Relaxed surfaces of LaCsTi2O6 (P4/mmm)

Miller indices refer to the conventional cell with roughly a = 3.8 Å, c = 10.9 Å. A slab's termination, or an adsorbate's site, needn't be the most stable one. Unless it was free, the lattice is the bulk crystal's, which may come from another functional.

A (001) slab (2 Cs, 2 La, 12 O and 4 Ti atoms), relaxed in r2SCAN:
20
Lattice="5.4245 0 0 0 5.4245 0 0 0 27.4154" pbc="T T F"
Cs 0 0 8.688
O 2.712 0 9.832
O 0 2.712 9.832
Ti 2.712 0 11.497
Ti 0 2.712 11.497
O 1.351 1.351 12.154
O 4.073 1.351 12.154
O 1.351 4.073 12.154
O 4.073 4.073 12.154
La 0 0 13.719
La 2.712 2.712 13.696
O 1.361 1.361 15.262
O 4.064 1.361 15.262
O 1.361 4.064 15.262
O 4.064 4.064 15.262
Ti 2.712 0 15.919
Ti 0 2.712 15.919
O 2.712 0 17.583
O 0 2.712 17.583
Cs 2.712 2.712 18.728

A (001) slab (1 Cs, 1 La, 6 O and 2 Ti atoms), relaxed in r2SCAN with the first 4 atoms held:
10
Lattice="3.8357 0 0 0 3.8357 0 0 0 25.7752" pbc="T T F"
La 0 0 12.068
O 1.918 0 13.621
O 0 1.918 13.621
Ti 1.918 1.918 14.28
O 1.918 1.918 8.304
Ti 1.918 1.918 9.911
O 1.918 0 10.678
O 0 1.918 10.678
O 1.918 1.918 16.01
Cs 0 0 17.013
